Relaxed structures from a DFT study of these cases:
- (cyclopentadienyl)tris(dimethylamido)hafnium adsorbed on a full inhibitor layer of aniline (bound by aniline → C6H6N* + ½ H2; 5.4 per nm²) on bare Cu(111)
- the reaction [C6H6N]* + HfCp(NMe2)3 → NMe2* + [C6H6N]Hf(C5H5)(NMe2)2 (HfCp(NMe2)3 = (cyclopentadienyl)tris(dimethylamido)hafnium) at a full inhibitor layer of aniline (bound by aniline → C6H6N* + ½ H2; 5.4 per nm²) on bare Cu(111)
- the reaction HfCp(NMe2)3 → C11H22HfN3* + H* (by C-H scission; HfCp(NMe2)3 = (cyclopentadienyl)tris(dimethylamido)hafnium) at a full inhibitor layer of aniline (bound by aniline → C6H6N* + ½ H2; 5.4 per nm²) on bare Cu(111)
- (cyclopentadienyl)tris(dimethylamido)hafnium adsorbed on a full inhibitor layer of aniline (bound by aniline → C6H6N* + ½ H2; 5.4 per nm²), less one molecule per cell, on bare Cu(111)
- the reaction HfCp(NMe2)3 → C11H22HfN3* + H* (by C-H scission; HfCp(NMe2)3 = (cyclopentadienyl)tris(dimethylamido)hafnium) at a full inhibitor layer of aniline (bound by aniline → C6H6N* + ½ H2; 5.4 per nm²), less one molecule per cell, on bare Cu(111)
- the reaction [C6H6N]* + HfCp(NMe2)3 → NMe2* + [C6H6N]Hf(C5H5)(NMe2)2 (HfCp(NMe2)3 = (cyclopentadienyl)tris(dimethylamido)hafnium) at a full inhibitor layer of aniline (bound by aniline → C6H6N* + ½ H2; 5.4 per nm²), less one molecule per cell, on bare Cu(111)

They can include metastable forms and reference structures, such as a clean host or a free molecule. Learned potentials proposed many of the starting structures, and made any amorphous part.

A slab (C59Cu108H71HfN11), relaxed in r2SCAN+rVV10 with the first 54 atoms held:
250
Lattice="13.0813 0 0 -6.5407 11.3288 0 0 0 32.5" pbc="T T F"
Cu 2.907 0 6
Cu 7.267 0 6
Cu 11.628 0 6
Cu 0.727 1.259 6
Cu 5.087 1.259 6
Cu 9.448 1.259 6
Cu -1.454 2.518 6
Cu 2.907 2.518 6
Cu 7.267 2.518 6
Cu 0.727 3.776 6
Cu 5.087 3.776 6
Cu 9.448 3.776 6
Cu -1.454 5.035 6
Cu 2.907 5.035 6
Cu 7.267 5.035 6
Cu -3.634 6.294 6
Cu 0.727 6.294 6
Cu 5.087 6.294 6
Cu -1.454 7.553 6
Cu 2.907 7.553 6
Cu 7.267 7.553 6
Cu -3.634 8.811 6
Cu 0.727 8.811 6
Cu 5.087 8.811 6
Cu -5.814 10.07 6
Cu -1.453 10.07 6
Cu 2.907 10.07 6
Cu 1.454 0 8.056
Cu 5.814 0 8.056
Cu 10.174 0 8.056
Cu -0.727 1.259 8.056
Cu 3.634 1.259 8.056
Cu 7.994 1.259 8.056
Cu 1.454 2.518 8.056
Cu 5.814 2.518 8.056
Cu 10.174 2.518 8.056
Cu -0.727 3.776 8.056
Cu 3.634 3.776 8.056
Cu 7.994 3.776 8.056
Cu -2.907 5.035 8.056
Cu 1.454 5.035 8.056
Cu 5.814 5.035 8.056
Cu -0.727 6.294 8.056
Cu 3.634 6.294 8.056
Cu 7.994 6.294 8.056
Cu -2.907 7.553 8.056
Cu 1.454 7.553 8.056
Cu 5.814 7.553 8.056
Cu -5.087 8.811 8.056
Cu -0.727 8.811 8.056
Cu 3.634 8.811 8.056
Cu -2.907 10.07 8.056
Cu 1.454 10.07 8.056
Cu 5.814 10.07 8.056
Cu 8.681 0.003 10.067
Cu 6.527 1.21 10.094
Cu 2.171 1.282 10.144
Cu 10.897 1.258 10.101
Cu 4.346 2.501 10.089
Cu 8.714 2.522 10.085
Cu 6.489 3.748 10.096
Cu 10.894 3.747 10.092
Cu 2.183 3.78 10.112
Cu 0.015 5.045 10.08
Cu 4.328 5.006 10.136
Cu 8.744 4.996 10.131
Cu -2.225 6.278 10.096
Cu 2.192 6.318 10.123
Cu 6.56 6.274 10.088
Cu 0.025 7.545 10.131
Cu 4.369 7.541 10.081
Cu -2.192 8.794 10.073
Cu 2.175 8.8 10.078
Cu -0.04 10.044 10.133
Cu 4.386 10.041 10.068
Cu -4.354 10.057 10.116
Cu -6.519 11.321 10.1
Cu -2.229 11.306 10.131
Cu -0.022 2.475 10.163
Cu 8.721 7.546 10.153
Cu 6.539 8.748 10.168
Cu -1.435 5.038 12.027
Cu -1.44 7.503 12.04
Cu 2.915 10.159 11.981
Cu 11.629 0.01 12.067
Cu 5.084 1.217 12.072
Cu 9.414 1.226 12.086
Cu 7.254 2.445 12.068
Cu 0.715 3.763 12.077
Cu 7.254 4.929 12.053
Cu 5.123 6.251 12.057
Cu 3.027 7.664 12.134
Cu 7.261 10.018 12.08
Cu 2.823 0.079 12.208
Cu -1.454 2.535 12.244
Cu 2.954 2.606 12.174
Cu 5.111 3.741 12.244
Cu 9.428 3.665 12.232
Cu 2.851 5.164 12.183
Cu 9.436 6.218 12.24
Cu 0.706 6.3 12.239
Cu -3.614 8.793 12.17
Cu 0.797 8.8 12.173
Cu 5.151 8.82 12.237
Cu -1.547 10.035 12.162
Cu 0.674 11.305 12.241
Cu 0.692 1.242 12.29
Cu 7.276 7.439 12.29
N 3.943 3.314 13.824
N 1.897 5.995 13.82
N 3.89 8.607 13.778
N -2.628 9.378 13.829
N 0.555 10.053 13.772
N 1.821 0.753 13.897
N 10.758 3.31 13.86
H 7.282 4.254 13.917
N 8.371 6.764 13.883
H -1.509 6.882 13.97
H 3.404 9.484 13.978
H -0.333 9.586 13.964
H 3.493 4.191 14.086
H -2.351 4.313 14.054
H 2.333 6.887 14.053
H 7.142 9.663 14.074
H 5.11 0.873 14.214
H 2.277 1.613 14.199
H 0.744 3.579 14.232
H -4.304 7.626 14.244
H -3.064 10.235 14.166
H 5.119 6.252 14.343
H 11.59 0.781 14.367
H 8.349 0.971 14.548
C 7.599 4.65 14.89
C -1.686 7.376 14.933
C 4.319 2.714 15.037
C 1.557 5.412 15.047
C 8.144 5.934 14.992
C 4.281 8.122 15.036
C -2.259 8.653 14.978
C -5.634 10.106 15.03
C 1.514 0.036 15.061
C 4.908 1.449 15.123
C 10.895 2.686 15.109
C 0.977 4.146 15.139
C 1.071 10.343 15.053
C 4.89 6.877 15.21
C 8.205 0.243 15.345
C 11.366 1.375 15.255
H 7.012 2.843 15.867
H 0.401 8.479 15.879
C 7.427 3.835 15.995
H -0.914 5.703 16.015
C -1.351 6.69 16.089
H 6.762 8.403 16.114
C 0.85 9.439 16.1
H 3.576 9.878 16.053
C 4.082 3.406 16.234
H 3.615 4.381 16.194
H 10.252 4.429 16.182
C 1.826 6.104 16.24
H 2.272 7.088 16.193
C 4.027 8.901 16.175
C -2.486 9.205 16.246
C 7.214 9.381 16.186
C 1.851 0.555 16.324
C 10.634 3.419 16.276
C 8.485 6.376 16.28
H -2.944 10.182 16.316
C 5.252 0.91 16.355
H 2.332 1.523 16.387
H 0.24 2.61 16.417
C 0.684 3.592 16.374
H -4.172 7.363 16.401
H -0.837 11.259 16.4
C 11.609 0.847 16.513
C 5.208 6.425 16.482
H 5.683 5.463 16.594
H 5.46 11.172 16.596
C 8.501 0.579 16.658
H 8.906 1.559 16.867
C 7.77 4.293 17.263
C -1.569 7.26 17.339
C 8.291 5.574 17.395
C 4.336 8.439 17.443
C -2.143 8.523 17.403
C 1.158 9.777 17.407
C -5.534 9.909 17.43
C 5.034 1.616 17.532
C 4.449 2.875 17.458
C 10.877 2.888 17.532
C 1.528 5.545 17.472
C -4.958 11.171 17.484
C 0.952 4.283 17.551
C 4.926 7.191 17.608
C 11.382 1.599 17.663
C 1.707 11.022 17.698
H 7.642 3.651 18.124
H -1.301 6.714 18.236
H 0.962 9.059 18.198
H 4.121 9.071 18.298
H 7.353 9.339 18.331
H 1.839 0.279 18.442
H 4.282 3.456 18.359
H 10.678 3.496 18.409
H 8.571 5.956 18.371
H 1.743 6.112 18.372
H -2.342 8.991 18.361
H 5.326 1.191 18.485
H 0.709 3.839 18.509
H 11.599 1.181 18.639
H 5.183 6.82 18.594
H 1.934 11.306 18.72
H 2.506 2.101 19.306
H 7.191 2.28 19.569
H 6.096 4.586 19.647
H 3.637 0.001 19.847
H -1.469 10.32 20.02
H 3.164 4.538 20.149
C 2.371 2.467 20.313
C -2.348 10.714 20.556
C 7.021 2.236 20.654
C 6.044 4.411 20.733
C 2.727 3.762 20.76
H -2.979 9.85 20.825
H 6.897 1.186 20.924
H 7.933 2.612 21.144
N 5.858 3.01 21.055
H 5.233 5.021 21.136
H 6.983 4.79 21.165
H 1.469 0.742 21.395
C 1.821 1.763 21.407
N 4.594 0.146 21.72
Hf 4.275 2.143 22.005
C 2.396 3.861 22.129
H -0.293 10.227 22.152
C 1.841 2.622 22.533
C -1.201 10.628 22.633
H 2.554 4.72 22.766
H -1.798 9.763 22.96
H 1.489 2.38 23.525
H -0.893 11.189 23.516
H 6.549 3.581 23.62
N 4.873 2.368 23.938
C 5.978 3.153 24.444
H 3.301 1.154 24.64
C 4.099 1.798 25.021
H 6.662 2.536 25.048
H 5.634 3.976 25.09
H 4.731 1.174 25.672
H 3.638 2.569 25.658

A slab (C59Cu108H71HfN11), relaxed in r2SCAN+rVV10 with the first 54 atoms held:
250
Lattice="13.0813 0 0 -6.5407 11.3288 0 0 0 32.5" pbc="T T F"
Cu 2.907 0 6
Cu 7.267 0 6
Cu 11.628 0 6
Cu 0.727 1.259 6
Cu 5.087 1.259 6
Cu 9.448 1.259 6
Cu -1.454 2.518 6
Cu 2.907 2.518 6
Cu 7.267 2.518 6
Cu 0.727 3.776 6
Cu 5.087 3.776 6
Cu 9.448 3.776 6
Cu -1.454 5.035 6
Cu 2.907 5.035 6
Cu 7.267 5.035 6
Cu -3.634 6.294 6
Cu 0.727 6.294 6
Cu 5.087 6.294 6
Cu -1.454 7.553 6
Cu 2.907 7.553 6
Cu 7.267 7.553 6
Cu -3.634 8.811 6
Cu 0.727 8.811 6
Cu 5.087 8.811 6
Cu -5.814 10.07 6
Cu -1.453 10.07 6
Cu 2.907 10.07 6
Cu 1.454 0 8.056
Cu 5.814 0 8.056
Cu 10.174 0 8.056
Cu -0.727 1.259 8.056
Cu 3.634 1.259 8.056
Cu 7.994 1.259 8.056
Cu 1.454 2.518 8.056
Cu 5.814 2.518 8.056
Cu 10.174 2.518 8.056
Cu -0.727 3.776 8.056
Cu 3.634 3.776 8.056
Cu 7.994 3.776 8.056
Cu -2.907 5.035 8.056
Cu 1.454 5.035 8.056
Cu 5.814 5.035 8.056
Cu -0.727 6.294 8.056
Cu 3.634 6.294 8.056
Cu 7.994 6.294 8.056
Cu -2.907 7.553 8.056
Cu 1.454 7.553 8.056
Cu 5.814 7.553 8.056
Cu -5.087 8.811 8.056
Cu -0.727 8.811 8.056
Cu 3.634 8.811 8.056
Cu -2.907 10.07 8.056
Cu 1.454 10.07 8.056
Cu 5.814 10.07 8.056
Cu 8.681 0.001 10.06
Cu 6.528 1.211 10.084
Cu 2.17 1.282 10.137
Cu 10.896 1.253 10.097
Cu 4.344 2.502 10.083
Cu 8.714 2.52 10.085
Cu 6.487 3.749 10.094
Cu 10.891 3.742 10.089
Cu 2.181 3.777 10.108
Cu 0.013 5.042 10.075
Cu 4.322 5.003 10.132
Cu 8.743 4.992 10.131
Cu -2.229 6.273 10.092
Cu 2.19 6.315 10.12
Cu 6.56 6.268 10.088
Cu 0.024 7.542 10.128
Cu 4.367 7.538 10.074
Cu 8.718 7.537 10.148
Cu -2.194 8.786 10.063
Cu 2.169 8.798 10.077
Cu -0.041 10.042 10.123
Cu 4.385 10.037 10.063
Cu -4.353 10.053 10.109
Cu -6.521 11.317 10.094
Cu -2.232 11.305 10.116
Cu -0.027 2.471 10.153
Cu 6.539 8.741 10.159
Cu -1.436 5.038 12.022
Cu 5.12 6.247 12.046
Cu -1.445 7.496 12.034
Cu 2.915 10.158 11.976
Cu 11.63 0.006 12.062
Cu 5.081 1.216 12.05
Cu 9.414 1.223 12.08
Cu 7.253 2.448 12.063
Cu 0.711 3.758 12.061
Cu 7.255 4.922 12.06
Cu 3.021 7.66 12.126
Cu -1.562 10.03 12.132
Cu 7.259 10.011 12.064
Cu 2.819 0.081 12.194
Cu -1.457 2.531 12.237
Cu 2.959 2.613 12.174
Cu 5.112 3.74 12.244
Cu 9.43 3.662 12.243
Cu 2.84 5.161 12.185
Cu 9.431 6.209 12.244
Cu 0.7 6.3 12.241
Cu -3.623 8.781 12.158
Cu 0.782 8.799 12.177
Cu 5.152 8.815 12.221
Cu 0.675 11.312 12.219
Cu 0.688 1.24 12.276
Cu 7.275 7.429 12.295
N 0.535 10.072 13.745
N 3.965 3.328 13.835
N 1.879 5.991 13.829
N 3.889 8.603 13.756
N -2.636 9.372 13.809
N 1.817 0.754 13.88
N 10.759 3.309 13.859
N 8.375 6.75 13.899
H -0.379 9.666 13.949
H 7.293 4.238 13.98
H -1.573 6.852 13.993
H 3.404 9.48 13.958
H 3.507 4.199 14.099
H -2.328 4.312 14.055
H 2.323 6.879 14.057
H 7.134 9.658 14.092
H -3.07 10.232 14.138
H 5.216 0.926 14.211
H 2.271 1.615 14.177
H -4.298 7.616 14.246
H 0.695 3.59 14.256
H 5.114 6.244 14.333
H 11.619 0.791 14.362
H 8.316 0.985 14.563
C 7.602 4.652 14.946
C -1.704 7.38 14.943
C 4.334 2.72 15.047
C 8.15 5.938 15.024
C 4.291 8.126 15.014
C -2.256 8.666 14.965
C -5.631 10.112 15.038
C 1.081 10.331 15.022
C 1.514 0.044 15.051
C 4.959 1.472 15.123
C 10.89 2.681 15.108
C 1.543 5.411 15.06
C 0.948 4.152 15.159
C 4.89 6.878 15.194
C 8.205 0.229 15.339
C 11.376 1.375 15.251
H 0.444 8.438 15.796
H 7.002 2.871 15.963
C 0.888 9.393 16.042
H 3.615 9.902 16.009
C 7.422 3.862 16.071
H -0.919 5.735 16.062
C -1.338 6.731 16.113
C 4.05 8.92 16.143
H 3.556 4.342 16.221
H 10.216 4.409 16.188
H 2.299 7.073 16.2
H 6.783 8.422 16.155
C -2.444 9.261 16.22
C 7.235 9.402 16.208
C 1.864 0.577 16.303
H 2.339 1.548 16.348
C 4.043 3.378 16.253
C 10.608 3.403 16.278
C 1.836 6.097 16.251
C 8.499 6.401 16.305
H -2.893 10.243 16.27
C 5.276 0.914 16.354
H 0.218 2.621 16.447
C 0.669 3.599 16.397
H -4.148 7.386 16.407
H -0.78 11.279 16.393
C 11.614 0.841 16.508
C 5.187 6.427 16.471
H 5.643 5.457 16.593
H 5.482 11.173 16.588
C 8.52 0.528 16.655
H 8.913 1.507 16.888
C 7.762 4.345 17.331
C -1.498 7.354 17.345
C 8.3 5.622 17.436
C 4.341 8.461 17.415
C -2.058 8.624 17.387
C 1.222 9.691 17.352
C -5.493 9.943 17.441
C 4.982 1.574 17.54
C 4.364 2.818 17.478
C 10.838 2.862 17.532
C 1.55 5.54 17.487
C -4.92 11.208 17.477
C 0.963 4.284 17.572
C 4.901 7.202 17.59
C 11.363 1.581 17.659
C 1.764 10.931 17.669
H 1.056 8.945 18.122
H 7.628 3.725 18.208
H -1.182 6.852 18.251
H -2.2 9.136 18.332
H 4.128 9.097 18.267
H 1.903 0.332 18.422
H 4.112 3.362 18.383
H 10.605 3.453 18.411
H 8.585 6.011 18.409
H 1.797 6.099 18.384
H 7.409 9.38 18.351
H 5.234 1.117 18.489
H 0.734 3.835 18.531
H 11.568 1.154 18.634
H 5.114 6.827 18.581
H 2.02 11.176 18.693
H 7.749 1.843 19.344
H -2.152 5.381 19.519
H 5.794 4.808 19.62
H -3.386 7.588 19.659
H 6.383 2.716 20.034
H 6.849 7.204 20.114
C 7.273 2.144 20.289
H 9.908 1.801 20.577
C 5.92 5.247 20.599
C -2.307 5.294 20.603
C -3.42 7.39 20.741
H 6.949 1.215 20.786
H -2.346 4.227 20.84
C 6.477 6.517 20.86
N 9.566 5.976 21.032
N 8.177 2.901 21.128
H -1.415 5.71 21.097
H -2.501 7.818 21.171
H -4.263 7.94 21.159
C 9.317 2.064 21.469
C 5.588 4.652 21.842
H 8.989 1.117 21.925
Hf 8.1 4.823 21.863
H 5.158 3.671 21.982
H 9.975 2.563 22.183
C 6.498 6.71 22.26
H 6.881 7.576 22.781
C 5.943 5.557 22.869
N 8.938 4.519 23.699
H -2.664 5.997 23.669
H 5.824 5.395 23.93
H 7.582 2.954 24.073
C 9.966 5.287 24.363
C 8.347 3.542 24.59
H -2.318 4.634 24.752
H 9.101 2.834 24.968
H 9.572 5.852 25.223
H 7.876 4.011 25.468

A slab (C59Cu108H71HfN11), relaxed in r2SCAN+rVV10 with the first 54 atoms held:
250
Lattice="13.0813 0 0 -6.5407 11.3288 0 0 0 32.5" pbc="T T F"
Cu 2.907 0 6
Cu 7.267 0 6
Cu 11.628 0 6
Cu 0.727 1.259 6
Cu 5.087 1.259 6
Cu 9.448 1.259 6
Cu -1.454 2.518 6
Cu 2.907 2.518 6
Cu 7.267 2.518 6
Cu 0.727 3.776 6
Cu 5.087 3.776 6
Cu 9.448 3.776 6
Cu -1.454 5.035 6
Cu 2.907 5.035 6
Cu 7.267 5.035 6
Cu -3.634 6.294 6
Cu 0.727 6.294 6
Cu 5.087 6.294 6
Cu -1.454 7.553 6
Cu 2.907 7.553 6
Cu 7.267 7.553 6
Cu -3.634 8.811 6
Cu 0.727 8.811 6
Cu 5.087 8.811 6
Cu -5.814 10.07 6
Cu -1.453 10.07 6
Cu 2.907 10.07 6
Cu 1.454 0 8.056
Cu 5.814 0 8.056
Cu 10.174 0 8.056
Cu -0.727 1.259 8.056
Cu 3.634 1.259 8.056
Cu 7.994 1.259 8.056
Cu 1.454 2.518 8.056
Cu 5.814 2.518 8.056
Cu 10.174 2.518 8.056
Cu -0.727 3.776 8.056
Cu 3.634 3.776 8.056
Cu 7.994 3.776 8.056
Cu -2.907 5.035 8.056
Cu 1.454 5.035 8.056
Cu 5.814 5.035 8.056
Cu -0.727 6.294 8.056
Cu 3.634 6.294 8.056
Cu 7.994 6.294 8.056
Cu -2.907 7.553 8.056
Cu 1.454 7.553 8.056
Cu 5.814 7.553 8.056
Cu -5.087 8.811 8.056
Cu -0.727 8.811 8.056
Cu 3.634 8.811 8.056
Cu -2.907 10.07 8.056
Cu 1.454 10.07 8.056
Cu 5.814 10.07 8.056
Cu 6.536 1.214 10.088
Cu 2.176 1.276 10.132
Cu 10.904 1.264 10.08
Cu -0.008 2.486 10.124
Cu 4.349 2.504 10.084
Cu 8.731 2.534 10.088
Cu 6.501 3.747 10.094
Cu -2.169 3.782 10.101
Cu 2.165 3.768 10.072
Cu 4.363 5.009 10.075
Cu 8.75 5.006 10.128
Cu 2.163 6.325 10.11
Cu 6.563 6.278 10.087
Cu 0.008 7.538 10.134
Cu 4.345 7.54 10.105
Cu -2.192 8.779 10.08
Cu 2.171 8.791 10.087
Cu -0.045 10.048 10.125
Cu 4.384 10.038 10.06
Cu -4.357 10.05 10.113
Cu -6.518 11.324 10.091
Cu -2.229 11.3 10.126
Cu 2.142 11.327 10.062
Cu -0.027 5.062 10.157
Cu -2.215 6.246 10.152
Cu 8.724 7.54 10.154
Cu 6.525 8.741 10.172
Cu 2.897 5.105 12.003
Cu 5.118 6.237 12.048
Cu -1.442 7.477 12.044
Cu 2.914 10.137 11.974
Cu 5.084 11.325 12.047
Cu 5.089 1.221 12.055
Cu 9.421 1.219 12.064
Cu -1.426 2.525 12.123
Cu 7.268 2.452 12.066
Cu 0.759 3.767 12.057
Cu 7.263 4.928 12.052
Cu 0.776 8.824 12.141
Cu 7.243 10.014 12.07
Cu 2.814 0.085 12.191
Cu 2.966 2.603 12.155
Cu 5.119 3.744 12.238
Cu 9.453 3.69 12.22
Cu 9.396 6.248 12.233
Cu 2.999 7.576 12.231
Cu -3.623 8.799 12.167
Cu -1.552 10.036 12.165
Cu 0.672 11.308 12.235
Cu 0.691 1.249 12.265
Cu 0.769 6.302 12.259
Cu 7.246 7.452 12.3
Cu 5.116 8.808 12.252
N 10.924 3.522 13.634
H -1.934 4.514 13.694
N 3.898 3.385 13.818
N 3.825 8.625 13.805
N -2.672 9.432 13.835
N 0.543 10.081 13.802
N 1.804 0.809 13.895
N 8.357 6.823 13.908
H 7.252 4.327 14.001
H 3.351 9.518 13.96
H -0.314 9.561 13.992
H 3.427 4.258 14.055
N 1.259 6.552 14.126
H -1.602 6.932 14.091
H 7.05 9.769 14.136
H -3.106 10.304 14.132
H 2.273 1.671 14.168
H 0.447 4.041 14.189
H -4.316 7.692 14.243
H 5.107 0.975 14.273
H 11.659 1.025 14.307
H 1.595 7.485 14.354
H 8.323 1.038 14.463
H 4.998 6.284 14.473
C 10.956 2.97 14.92
C 4.287 2.828 15.041
C 7.55 4.75 14.966
C 8.103 6.036 15.035
C -1.758 7.475 15.03
C -2.311 8.762 15.01
C 1.484 0.133 15.073
C 0.81 4.427 15.146
C 4.198 8.194 15.081
C -5.708 10.223 15.078
C 1.03 10.442 15.066
C 4.894 1.572 15.163
C 11.39 1.654 15.155
C 1.271 5.771 15.207
C 8.18 0.351 15.296
C 4.792 6.95 15.312
H 10.217 4.739 15.881
H 6.942 2.981 15.988
C 10.623 3.748 16.034
H 0.32 8.648 16.009
H 3.532 10.011 16.02
C 7.364 3.971 16.095
H 3.586 4.526 16.144
H 0.426 2.615 16.159
C 4.045 3.549 16.219
H -0.992 5.874 16.215
C -1.414 6.867 16.227
H 6.657 8.569 16.21
C 3.968 9.034 16.186
C 0.799 9.604 16.169
C 1.864 0.661 16.322
C 0.773 3.633 16.251
C 8.428 6.514 16.318
C -2.522 9.387 16.251
C 7.131 9.538 16.256
H -2.967 10.371 16.264
C 5.232 1.071 16.411
C 11.553 1.168 16.442
H 2.411 1.594 16.355
H -4.235 7.506 16.42
H 5.698 0.099 16.482
C 1.716 6.245 16.481
H 11.914 0.158 16.587
C 8.49 0.752 16.585
C 5.138 6.569 16.599
H 2.115 7.25 16.552
H 8.894 1.742 16.736
H 5.614 5.612 16.751
C 10.783 3.263 17.323
C 7.697 4.458 17.356
C -1.602 7.514 17.442
C -2.171 8.781 17.443
C 11.266 1.97 17.544
C 4.397 3.05 17.46
C 1.158 4.114 17.536
C 8.224 5.742 17.452
C 4.296 8.636 17.469
C 1.132 10.004 17.452
C -5.583 10.079 17.485
C -4.946 11.314 17.503
C 4.99 1.798 17.572
C 1.683 5.443 17.585
C 4.89 7.398 17.688
C 1.705 11.252 17.674
H 10.417 3.885 18.136
H 1.592 3.375 18.22
H 7.535 3.844 18.235
H 4.22 3.665 18.338
H 0.928 9.331 18.279
H 4.107 9.316 18.294
H 1.936 0.413 18.44
H 8.477 6.165 18.419
H -1.298 7.029 18.362
H -2.343 9.315 18.373
H 7.307 9.529 18.4
H 5.28 1.392 18.536
H 11.343 1.558 18.542
H 2.088 5.81 18.518
H 8.488 0.255 18.678
H 5.199 7.095 18.682
Cu -0.408 4.115 18.775
H 0.246 1.376 19.793
H -2.749 5.733 19.841
H 3.766 5.765 19.794
H 2.754 2.293 19.914
H 9.855 3.398 19.956
H 1.756 7.224 19.983
H 11.064 2.247 20.538
N -1.351 4.26 20.485
H -1.241 6.382 20.486
C -1.979 5.588 20.608
C 0.758 1.691 20.691
C 10.675 3.254 20.669
H 3.842 4.267 20.727
C 2.087 2.168 20.756
C 3.508 5.303 20.755
N 2.088 5.392 21.024
C 1.661 6.786 20.986
H 0.618 6.89 21.301
Hf 0.595 4.093 21.49
H 4.088 5.83 21.529
H -2.446 5.702 21.594
H 10.237 3.329 21.673
H 2.264 7.396 21.673
C 0.234 1.686 22.008
C 2.383 2.46 22.109
H -0.76 1.377 22.298
H 3.313 2.856 22.488
C 1.239 2.158 22.885
N 0.017 4.993 23.236
H -1.784 3.904 23.311
H 1.775 6.08 23.6
H 1.145 2.276 23.954
C -1.145 4.516 23.953
C 0.873 5.757 24.119
H -1.759 5.347 24.327
H 0.357 6.649 24.502
H -0.868 3.902 24.825
H 1.181 5.165 24.996
